Relaxed structures from a DFT study of C on Si's site next to interstitial H in Si (Fd-3m)

They can include metastable forms, forms that only their symmetry keeps from distorting, and reference structures, such as a clean host or a free molecule. Many lattices were held, and may come from another functional. Learned potentials proposed many of the starting structures, and made any amorphous part.

A supercell with the defect (1 C, 1 H and 215 Si atoms, net moment 1 μB), relaxed in r2SCAN:
217
Lattice="16.3327 0 0 0 0 16.3327 0 -16.3327 0" pbc="T T T"
Si 0.674 -15.65 0.682
Si 6.105 -15.655 0.671
Si 11.559 -15.649 0.694
Si 3.397 -12.936 0.677
Si 8.84 -12.931 0.688
Si 14.286 -12.922 0.695
Si 0.679 -10.218 0.672
Si 6.122 -10.208 0.682
Si 11.569 -10.203 0.687
Si 3.405 -7.489 0.672
Si 8.848 -7.484 0.678
Si 14.296 -7.466 0.669
Si 0.679 -4.76 0.675
Si 6.13 -4.764 0.671
Si 11.576 -4.758 0.672
Si 3.399 -2.038 0.676
Si 8.856 -2.039 0.669
Si 14.289 -2.037 0.68
Si 4.757 -14.293 2.044
Si 15.649 -14.292 2.048
Si 2.037 -11.576 2.041
Si 7.482 -11.568 2.046
Si 15.65 -8.858 2.029
Si 4.762 -8.848 2.041
Si 10.207 -8.844 2.044
Si 2.043 -6.129 2.029
Si 7.488 -6.124 2.038
Si 12.933 -6.117 2.04
Si 4.771 -3.401 2.029
Si 10.215 -3.399 2.037
Si 15.652 -3.4 2.039
Si 2.039 -0.678 2.041
Si 7.499 -0.677 2.028
Si 12.929 -0.679 2.046
Si 10.202 -14.29 2.056
Si 12.927 -11.565 2.057
Si 3.399 -15.655 3.408
Si 8.857 -15.659 3.424
Si 14.291 -15.656 3.411
Si 0.679 -12.936 3.413
Si 6.125 -12.937 3.405
Si 11.572 -12.936 3.419
Si 3.405 -10.218 3.4
Si 8.848 -10.211 3.406
Si 14.295 -10.22 3.422
Si 0.689 -7.508 3.381
Si 6.129 -7.489 3.4
Si 11.575 -7.488 3.401
Si 3.412 -4.77 3.388
Si 8.856 -4.767 3.397
Si 14.295 -4.762 3.406
Si 0.682 -2.044 3.402
Si 6.147 -2.047 3.382
Si 11.574 -2.043 3.41
Si 15.659 -6.155 4.733
Si 2.053 -3.411 4.747
Si 4.793 -0.684 4.735
Si 2.035 -14.297 4.778
Si 7.486 -14.296 4.772
Si 12.936 -14.3 4.785
Si 4.765 -11.577 4.766
Si 10.208 -11.572 4.771
Si 15.649 -11.6 4.798
Si 2.044 -8.86 4.759
Si 7.488 -8.85 4.765
Si 12.933 -8.848 4.77
Si 4.77 -6.128 4.76
Si 10.216 -6.127 4.761
Si 7.499 -3.404 4.757
Si 12.936 -3.398 4.775
Si 10.24 -0.681 4.797
Si 15.655 -0.686 4.769
Si 0.671 -15.662 6.144
Si 6.12 -15.656 6.13
Si 3.399 -12.933 6.131
Si 8.853 -12.941 6.132
Si 0.679 -10.214 6.129
Si 6.13 -10.219 6.126
Si 11.576 -10.217 6.13
Si 3.412 -7.502 6.119
Si 8.856 -7.493 6.123
Si 14.295 -7.483 6.127
Si 0.7 -4.809 6.08
Si 6.141 -4.771 6.118
Si 11.571 -4.763 6.127
Si 3.445 -2.057 6.083
Si 8.851 -2.042 6.129
Si 14.299 -2.037 6.145
Si 11.625 -15.666 6.185
Si 14.3 -12.987 6.185
Si 15.658 -3.468 7.424
Si 2.1 -0.685 7.427
Si 4.751 -14.297 7.496
Si 10.218 -14.3 7.495
Si 2.039 -11.571 7.491
Si 7.489 -11.579 7.492
Si 12.935 -11.581 7.496
Si 4.771 -8.86 7.487
Si 10.214 -8.852 7.489
Si 15.652 -8.849 7.488
Si 2.053 -6.141 7.476
Si 7.499 -6.132 7.484
Si 12.935 -6.115 7.491
Si 4.781 -3.412 7.476
Si 10.212 -3.401 7.488
Si 7.486 -0.681 7.488
Si 15.648 -14.372 7.591
Si 13.013 -0.678 7.593
Si 0.928 -2.296 8.598
Si 0.682 -7.487 8.845
Si 6.148 -7.509 8.842
Si 11.573 -7.481 8.846
Si 3.448 -4.808 8.831
Si 8.851 -4.761 8.847
Si 6.124 -2.044 8.846
Si 3.382 -15.66 8.857
Si 8.843 -15.652 8.852
Si 0.675 -12.931 8.853
Si 6.115 -12.934 8.852
Si 11.576 -12.941 8.857
Si 3.399 -10.212 8.851
Si 8.857 -10.221 8.85
Si 14.289 -10.209 8.852
Si 14.298 -4.748 8.853
Si 11.569 -2.038 8.851
Si 14.379 -15.74 9.119
H 16.051 -1.073 9.811
Si 1.936 -14.37 10.215
Si 7.479 -14.291 10.211
Si 12.921 -14.284 10.25
Si 4.73 -11.598 10.215
Si 10.213 -11.577 10.216
Si 15.644 -11.57 10.217
Si 7.5 -8.861 10.211
Si 2.04 -8.847 10.21
Si 12.929 -8.843 10.209
Si 4.795 -6.154 10.204
Si 10.24 -6.091 10.207
Si 15.655 -6.12 10.203
Si 2.103 -3.465 10.203
Si 7.487 -3.401 10.207
Si 13.013 -3.296 10.21
Si 4.757 -0.683 10.205
Si 10.207 -0.674 10.214
C 15.401 -0.424 10.459
Si 0.407 -15.738 11.483
Si 14.381 -1.771 11.479
Si 6.114 -15.652 11.569
Si 11.537 -15.628 11.594
Si 3.342 -12.984 11.563
Si 8.831 -12.922 11.575
Si 14.263 -12.9 11.596
Si 0.674 -10.207 11.571
Si 6.105 -10.217 11.568
Si 11.558 -10.195 11.573
Si 3.399 -7.48 11.566
Si 8.857 -7.465 11.563
Si 14.291 -7.479 11.567
Si 6.119 -4.759 11.566
Si 0.672 -4.746 11.56
Si 11.624 -4.705 11.556
Si 3.381 -2.032 11.562
Si 8.844 -2.037 11.569
Si 15.65 -3.295 12.847
Si 1.933 -0.675 12.85
Si 4.743 -14.295 12.925
Si 10.181 -14.273 12.948
Si 15.609 -14.281 12.939
Si 2.031 -11.576 12.927
Si 7.471 -11.563 12.934
Si 12.91 -11.542 12.949
Si 4.756 -8.844 12.929
Si 10.202 -8.831 12.931
Si 15.649 -8.841 12.93
Si 2.034 -6.111 12.924
Si 7.485 -6.116 12.926
Si 12.937 -6.103 12.921
Si 4.751 -3.392 12.924
Si 10.217 -3.393 12.921
Si 7.48 -0.677 12.93
Si 12.922 -0.64 12.935
Si 3.341 -15.659 14.236
Si 14.302 -4.704 14.234
Si 8.831 -15.647 14.3
Si 14.263 -15.627 14.321
Si 0.669 -12.936 14.286
Si 6.109 -12.931 14.291
Si 11.555 -12.919 14.304
Si 3.397 -10.212 14.286
Si 8.84 -10.201 14.292
Si 14.286 -10.194 14.3
Si 0.679 -7.478 14.286
Si 6.125 -7.484 14.285
Si 11.572 -7.47 14.286
Si 3.399 -4.758 14.288
Si 8.852 -4.757 14.282
Si 0.675 -2.037 14.292
Si 6.115 -2.038 14.287
Si 11.576 -2.033 14.28
Si 2.031 -14.294 15.644
Si 15.643 -11.573 15.648
Si 2.037 -8.847 15.646
Si 4.765 -6.123 15.644
Si 10.208 -6.117 15.649
Si 15.65 -6.09 15.62
Si 2.039 -3.397 15.65
Si 7.488 -3.396 15.643
Si 12.935 -3.392 15.639
Si 4.729 -0.673 15.621
Si 10.213 -0.672 15.644
Si 7.471 -14.287 15.658
Si 12.911 -14.273 15.678
Si 4.757 -11.567 15.654
Si 10.198 -11.56 15.662
Si 7.482 -8.843 15.653
Si 12.927 -8.831 15.656
Si 15.644 -0.671 15.651

A supercell with the defect (1 C, 1 H and 63 Si atoms, net moment 1 μB), relaxed in r2SCAN:
65
Lattice="10.8884 0 0 0 0 10.8885 0 -10.8885 0" pbc="T T T"
Si 5.857 -10.293 0.595
Si 3.5 -1.779 0.584
Si 0.643 -10.186 0.706
Si 3.372 -7.453 0.71
Si 8.8 -7.509 0.674
Si 6.108 -4.751 0.679
Si 0.707 -4.716 0.668
Si 8.82 -2.03 0.679
Si 4.721 -8.844 2.044
Si 7.471 -6.119 2.035
Si 10.203 -3.385 2.032
Si 4.761 -3.301 1.97
Si 7.384 -0.671 1.973
Si 2.043 -0.64 2.038
Si 10.172 -8.829 2.057
Si 2.024 -6.083 2.059
Si 3.376 -10.186 3.438
Si 8.8 -10.219 3.374
Si 0.669 -7.475 3.413
Si 6.125 -7.513 3.383
Si 8.849 -4.766 3.39
Si 3.415 -4.716 3.376
Si 0.702 -2.041 3.381
Si 6.119 -2.037 3.408
Si 4.765 -6.151 4.73
Si 7.493 -3.404 4.748
Si 10.238 -0.672 4.734
Si 7.473 -8.86 4.769
Si 2.025 -8.829 4.799
Si 10.201 -6.12 4.769
Si 2.05 -3.387 4.767
Si 4.755 -0.675 4.771
Si 6.109 -10.214 6.146
Si 8.851 -7.505 6.124
Si 0.693 -4.768 6.122
Si 6.142 -4.81 6.08
Si 8.889 -2.049 6.084
Si 0.712 -10.222 6.172
Si 3.411 -7.51 6.169
Si 3.405 -2.033 6.15
Si 4.763 -3.472 7.426
Si 7.541 -0.677 7.431
Si 10.205 -8.862 7.499
Si 2.047 -6.122 7.5
Si 7.493 -6.142 7.481
Si 10.224 -3.406 7.479
Si 4.75 -8.909 7.577
Si 2.112 -0.674 7.588
Si 6.372 -2.31 8.599
Si 0.699 -7.513 8.848
Si 8.892 -4.809 8.833
Si 8.824 -10.212 8.863
Si 6.119 -7.485 8.852
Si 3.402 -4.751 8.862
Si 0.674 -2.038 8.852
Si 3.489 -10.293 9.114
H 5.177 -1.072 9.795
Si 7.392 -8.908 10.222
Si 10.241 -6.151 10.209
Si 4.755 -6.123 10.215
Si 7.545 -3.471 10.21
Si 2.112 -3.301 10.21
Si 10.199 -0.675 10.215
Si 2.038 -8.845 10.251
C 4.528 -0.424 10.444

A supercell with the defect (1 C, 1 H and 63 Si atoms, net moment 1 μB), relaxed in HSE06:
65
Lattice="10.8884 0 0 0 0 10.8885 0 -10.8885 0" pbc="T T T"
Si 5.852 -10.294 0.595
Si 3.5 -1.774 0.583
Si 0.641 -10.185 0.707
Si 3.372 -7.451 0.711
Si 8.799 -7.508 0.673
Si 0.707 -4.715 0.668
Si 6.107 -4.749 0.679
Si 8.82 -2.03 0.679
Si 4.719 -8.843 2.045
Si 7.471 -6.117 2.035
Si 10.203 -3.384 2.031
Si 4.76 -3.299 1.969
Si 7.382 -0.67 1.972
Si 2.043 -0.638 2.038
Si 10.17 -8.828 2.058
Si 2.024 -6.081 2.06
Si 3.374 -10.185 3.439
Si 8.799 -10.22 3.375
Si 0.668 -7.475 3.414
Si 6.126 -7.514 3.382
Si 8.848 -4.765 3.39
Si 3.416 -4.715 3.376
Si 0.703 -2.041 3.38
Si 6.118 -2.037 3.409
Si 4.764 -6.153 4.728
Si 7.492 -3.403 4.749
Si 10.239 -0.672 4.732
Si 7.473 -8.86 4.77
Si 2.024 -8.829 4.8
Si 10.201 -6.119 4.769
Si 2.051 -3.386 4.768
Si 4.755 -0.674 4.771
Si 6.107 -10.214 6.147
Si 8.85 -7.505 6.124
Si 0.692 -4.768 6.122
Si 6.141 -4.812 6.078
Si 8.89 -2.048 6.082
Si 0.711 -10.223 6.173
Si 3.411 -7.51 6.17
Si 3.405 -2.032 6.151
Si 4.762 -3.476 7.422
Si 7.545 -0.676 7.427
Si 10.204 -8.862 7.499
Si 2.048 -6.121 7.499
Si 7.493 -6.141 7.481
Si 10.223 -3.406 7.479
Si 4.749 -8.91 7.579
Si 2.112 -0.673 7.59
Si 6.388 -2.325 8.584
Si 0.702 -7.515 8.847
Si 8.895 -4.812 8.834
Si 8.823 -10.212 8.865
Si 6.118 -7.485 8.852
Si 3.402 -4.75 8.863
Si 0.674 -2.038 8.853
Si 3.489 -10.295 9.119
H 5.173 -1.068 9.8
Si 7.39 -8.908 10.224
Si 10.245 -6.153 10.21
Si 4.755 -6.122 10.215
Si 7.55 -3.475 10.211
Si 2.114 -3.299 10.211
Si 10.199 -0.674 10.215
Si 2.039 -8.845 10.254
C 4.527 -0.424 10.445

A supercell with the defect (1 C, 1 H and 63 Si atoms, net moment 1 μB), relaxed in PBEsol:
65
Lattice="10.8884 0 0 0 0 10.8885 0 -10.8885 0" pbc="T T T"
Si 5.853 -10.3 0.588
Si 3.509 -1.774 0.575
Si 0.64 -10.184 0.707
Si 3.367 -7.453 0.716
Si 8.799 -7.504 0.672
Si 6.1 -4.752 0.684
Si 0.706 -4.712 0.667
Si 8.817 -2.025 0.685
Si 4.72 -8.848 2.042
Si 7.471 -6.115 2.036
Si 10.201 -3.384 2.032
Si 4.755 -3.296 1.969
Si 7.377 -0.665 1.972
Si 2.048 -0.637 2.033
Si 10.168 -8.825 2.058
Si 2.02 -6.078 2.063
Si 3.373 -10.184 3.441
Si 8.797 -10.219 3.372
Si 0.666 -7.474 3.414
Si 6.128 -7.517 3.379
Si 8.847 -4.763 3.392
Si 3.416 -4.714 3.377
Si 0.706 -2.042 3.376
Si 6.116 -2.037 3.409
Si 4.766 -6.153 4.725
Si 10.242 -0.668 4.728
Si 7.474 -8.86 4.771
Si 2.023 -8.825 4.801
Si 10.199 -6.118 4.771
Si 2.049 -3.386 4.77
Si 7.49 -3.4 4.752
Si 4.752 -0.675 4.772
Si 6.102 -10.208 6.145
Si 8.849 -7.503 6.127
Si 0.691 -4.767 6.124
Si 6.141 -4.809 6.08
Si 8.889 -2.045 6.083
Si 0.713 -10.223 6.173
Si 3.412 -7.507 6.171
Si 3.398 -2.029 6.153
Si 4.751 -3.478 7.426
Si 7.542 -0.665 7.429
Si 10.204 -8.863 7.498
Si 2.047 -6.12 7.5
Si 7.49 -6.138 7.485
Si 10.22 -3.403 7.481
Si 4.743 -8.91 7.58
Si 2.113 -0.668 7.594
Si 6.399 -2.338 8.571
Si 0.705 -7.519 8.845
Si 8.892 -4.807 8.834
Si 8.825 -10.207 8.869
Si 6.117 -7.487 8.853
Si 3.397 -4.754 8.871
Si 0.673 -2.038 8.854
Si 3.497 -10.302 9.119
H 5.202 -1.097 9.773
Si 7.39 -8.907 10.229
Si 10.247 -6.153 10.207
Si 4.752 -6.128 10.218
Si 7.545 -3.475 10.222
Si 2.115 -3.295 10.216
Si 10.198 -0.675 10.217
Si 2.043 -8.851 10.252
C 4.545 -0.439 10.428

A supercell with the defect (1 C, 1 H and 63 Si atoms, net moment 1 μB), relaxed in RPBE:
65
Lattice="10.8884 0 0 0 0 10.8885 0 -10.8885 0" pbc="T T T"
Si 5.86 -10.296 0.592
Si 3.503 -1.781 0.579
Si 0.641 -10.185 0.707
Si 3.37 -7.452 0.714
Si 8.8 -7.505 0.672
Si 6.102 -4.751 0.683
Si 0.706 -4.714 0.667
Si 8.819 -2.026 0.684
Si 4.721 -8.846 2.043
Si 7.471 -6.116 2.036
Si 10.201 -3.384 2.032
Si 4.756 -3.3 1.97
Si 7.382 -0.666 1.975
Si 2.045 -0.639 2.035
Si 10.169 -8.827 2.058
Si 2.021 -6.08 2.062
Si 3.374 -10.185 3.439
Si 8.799 -10.219 3.375
Si 0.667 -7.474 3.414
Si 6.128 -7.515 3.381
Si 8.848 -4.763 3.392
Si 3.416 -4.715 3.377
Si 0.704 -2.041 3.378
Si 6.117 -2.037 3.408
Si 4.765 -6.152 4.727
Si 10.24 -0.669 4.732
Si 7.474 -8.86 4.771
Si 2.024 -8.827 4.8
Si 10.199 -6.119 4.771
Si 2.05 -3.386 4.769
Si 7.49 -3.401 4.751
Si 4.753 -0.675 4.772
Si 6.103 -10.21 6.145
Si 8.849 -7.504 6.126
Si 0.692 -4.767 6.123
Si 6.14 -4.809 6.08
Si 8.888 -2.045 6.084
Si 0.712 -10.223 6.172
Si 3.412 -7.507 6.168
Si 3.4 -2.03 6.152
Si 4.754 -3.477 7.426
Si 7.541 -0.668 7.43
Si 10.204 -8.862 7.499
Si 2.047 -6.121 7.5
Si 7.491 -6.138 7.484
Si 10.221 -3.404 7.48
Si 4.744 -8.908 7.577
Si 2.112 -0.668 7.59
Si 6.393 -2.331 8.578
Si 0.703 -7.516 8.847
Si 8.892 -4.807 8.835
Si 8.825 -10.208 8.868
Si 6.119 -7.486 8.852
Si 3.399 -4.754 8.868
Si 0.674 -2.037 8.853
Si 3.492 -10.296 9.112
H 5.196 -1.09 9.778
Si 7.392 -8.907 10.228
Si 10.245 -6.152 10.209
Si 4.754 -6.127 10.217
Si 7.545 -3.473 10.219
Si 2.113 -3.3 10.215
Si 10.199 -0.675 10.216
Si 2.041 -8.848 10.253
C 4.544 -0.438 10.429
